Relaxed structures: Pm-3m Ti3AlC(100) on Fm-3m Cu(100)

2 cells of Ti3AlC(100) on 5 of Cu(100), with [01-1] along [01-3]; the film is strained by −4.1% and −4.1% in the plane and +2.8% along its normal. The learned potential PET-MAD placed the film on the substrate, for up to three pairs of terminations. DFT then relaxed up to 6 Å on each side of the interface, with the rest of the substrate held and the rest of the film rigid, and the same atoms of each slab alone.

The interface (6 Al, 6 C, 35 Cu and 18 Ti atoms), relaxed in r2SCAN+rVV10:
65
Lattice="2.5239 5.0479 0 -5.0479 2.5239 0 0 0 38.4" pbc="T T F"
Cu -2.524 2.523 7.527
Cu 0 2.523 7.527
Cu -2.524 5.047 7.527
Cu 0 5.047 7.527
Cu -2.524 7.57 7.527
Cu -1.263 1.261 9.245
Cu -3.787 3.784 9.245
Cu -1.263 3.784 9.245
Cu 1.261 3.784 9.245
Cu -1.263 6.308 9.245
Cu 0.001 0.001 11.023
Cu -2.523 2.525 11.023
Cu 0.001 2.525 11.023
Cu -2.523 5.049 11.023
Cu 0.001 5.049 11.023
Cu -1.262 1.262 12.777
Cu -3.786 3.786 12.777
Cu -1.262 3.786 12.777
Cu 1.262 3.786 12.777
Cu -1.262 6.31 12.777
Cu -2.523 5.048 14.528
Cu -5.037 2.534 14.559
Cu -2.534 2.514 14.559
Cu -0.01 2.534 14.559
Cu 0.01 5.038 14.559
Cu -1.261 1.262 16.331
Cu -3.774 3.825 16.321
Cu -1.299 3.797 16.321
Cu 1.301 3.775 16.321
Cu -1.272 6.272 16.321
Cu -4.997 2.532 18.054
Cu -2.572 2.517 18.054
Cu -0.006 2.574 18.054
Cu 0.008 4.999 18.054
Cu -2.522 5.048 18.301
Ti -1.354 3.322 20.216
Ti -4.247 3.881 20.215
Ti 1.358 4.251 20.215
Ti -0.795 6.217 20.215
C -2.522 5.049 20.367
C -1.259 1.263 20.534
Ti -2.521 5.05 22.491
Ti -1.258 1.263 22.565
Al -3.782 2.525 22.623
Al 0.004 3.788 22.623
C -2.52 5.05 24.645
C -1.258 1.263 24.68
Ti 0.695 1.719 24.689
Ti -1.713 3.217 24.689
Ti 1.721 4.358 24.689
Ti -0.688 5.856 24.689
Ti -1.257 1.263 26.812
Al -3.783 2.526 26.791
Al 0.003 3.788 26.791
Ti -2.519 5.049 26.812
C -1.26 1.262 28.926
Ti 0.633 1.893 28.934
Ti -1.886 3.157 28.932
Ti 1.9 4.419 28.932
C -2.522 5.048 28.926
Ti -0.629 5.679 28.934
Ti -1.258 1.267 31.003
Al -3.78 2.529 30.972
Al 0.006 3.791 30.972
Ti -2.52 5.053 31.003

The strained slab of Pm-3m Ti3AlC(100) alone (6 Al, 6 C and 18 Ti atoms), relaxed in r2SCAN+rVV10:
30
Lattice="2.5239 5.0479 0 -5.0479 2.5239 0 0 0 24" pbc="T T F"
C -1.255 1.264 6.595
C -2.517 5.05 6.595
Ti 0.675 1.783 6.959
Ti -1.774 3.194 6.959
Ti 1.789 4.381 6.959
Ti -0.661 5.792 6.959
Ti -1.255 1.264 8.949
Al -3.779 2.526 8.942
Al 0.007 3.788 8.942
Ti -2.517 5.049 8.949
C -1.255 1.264 11.091
Ti 0.699 1.712 11.077
Ti -1.703 3.217 11.077
Ti 1.717 4.358 11.077
C -2.517 5.05 11.091
Ti -0.685 5.863 11.077
Ti -1.254 1.263 13.224
Al -3.78 2.526 13.203
Al 0.006 3.788 13.203
Ti -2.516 5.049 13.224
C -1.256 1.263 15.339
Ti 0.636 1.893 15.346
Ti -1.883 3.157 15.344
Ti 1.903 4.419 15.344
C -2.518 5.048 15.339
Ti -0.626 5.679 15.346
Ti -1.255 1.267 17.415
Al -3.777 2.529 17.385
Al 0.009 3.791 17.385
Ti -2.517 5.053 17.415

The interface (6 Al, 6 C, 35 Cu and 18 Ti atoms), relaxed in r2SCAN+rVV10:
65
Lattice="2.5239 5.0479 0 -5.0479 2.5239 0 0 0 38.4" pbc="T T F"
Cu -2.524 2.523 7.446
Cu 0 2.523 7.446
Cu -2.524 5.047 7.446
Cu 0 5.047 7.446
Cu -2.524 7.57 7.446
Cu -1.263 1.261 9.164
Cu -3.787 3.784 9.164
Cu -1.263 3.784 9.164
Cu 1.261 3.784 9.164
Cu -1.263 6.308 9.164
Cu 0.001 0.001 10.941
Cu -2.523 2.525 10.941
Cu 0.001 2.525 10.941
Cu -2.523 5.049 10.941
Cu 0.001 5.049 10.941
Cu -1.262 1.262 12.695
Cu -3.786 3.786 12.695
Cu -1.262 3.786 12.695
Cu 1.262 3.786 12.695
Cu -1.262 6.31 12.695
Cu -2.524 5.048 14.45
Cu -5.035 2.527 14.489
Cu -2.538 2.527 14.487
Cu -0.005 2.526 14.473
Cu 0.006 5.05 14.476
Cu -1.258 1.273 16.228
Cu -1.305 3.818 16.218
Cu 1.302 3.751 16.216
Cu -3.78 3.811 16.29
Cu -1.27 6.299 16.275
Cu 0.08 4.995 17.906
Cu -2.563 2.494 18.035
Cu -5.028 2.559 18.02
Cu -0.082 2.595 17.957
Cu -2.504 5.051 18.246
Ti 0.729 1.661 20.119
Ti -0.604 5.818 20.126
Al -1.696 3.185 20.203
Al 1.808 4.297 20.203
Ti -1.184 1.18 22.227
C 0.694 1.849 22.249
Ti -3.679 2.496 22.268
Ti 0.029 3.732 22.253
Ti -2.472 5.041 22.257
C -0.566 5.638 22.252
Ti 0.701 1.846 24.372
Al -1.82 3.113 24.381
Al 1.951 4.378 24.379
Ti -0.569 5.644 24.373
Ti -1.198 1.22 26.5
C 0.695 1.852 26.494
Ti -3.719 2.485 26.499
Ti 0.067 3.747 26.499
Ti -2.46 5.006 26.5
C -0.567 5.638 26.494
Ti 0.696 1.855 28.613
Al -1.828 3.117 28.645
Al 1.958 4.379 28.645
Ti -0.566 5.641 28.613
Ti -1.196 1.225 30.615
Ti -3.721 2.485 30.615
Ti 0.065 3.747 30.615
Ti -2.458 5.011 30.615
C 0.697 1.855 31.015
C -0.565 5.641 31.015

The strained slab of Pm-3m Ti3AlC(100) alone (6 Al, 6 C and 18 Ti atoms), relaxed in r2SCAN+rVV10:
30
Lattice="2.5239 5.0479 0 -5.0479 2.5239 0 0 0 24" pbc="T T F"
Ti 0.697 1.86 6.572
Al -1.826 3.122 6.645
Al 1.959 4.384 6.645
Ti -0.565 5.646 6.572
Ti -1.196 1.228 8.654
C 0.696 1.859 8.662
Ti -3.718 2.491 8.654
Ti 0.065 3.752 8.655
Ti -2.459 5.016 8.655
C -0.565 5.646 8.663
Ti 0.697 1.859 10.77
Al -1.827 3.121 10.785
Al 1.959 4.383 10.785
Ti -0.565 5.645 10.77
Ti -1.198 1.227 12.902
C 0.695 1.859 12.896
Ti -3.718 2.491 12.901
Ti 0.067 3.753 12.901
Ti -2.46 5.013 12.902
C -0.567 5.645 12.896
Ti 0.697 1.861 15.015
Al -1.827 3.123 15.047
Al 1.959 4.386 15.047
Ti -0.565 5.647 15.015
Ti -1.196 1.232 17.017
Ti -3.72 2.491 17.017
Ti 0.066 3.753 17.017
Ti -2.458 5.017 17.017
C 0.698 1.862 17.417
C -0.564 5.648 17.417
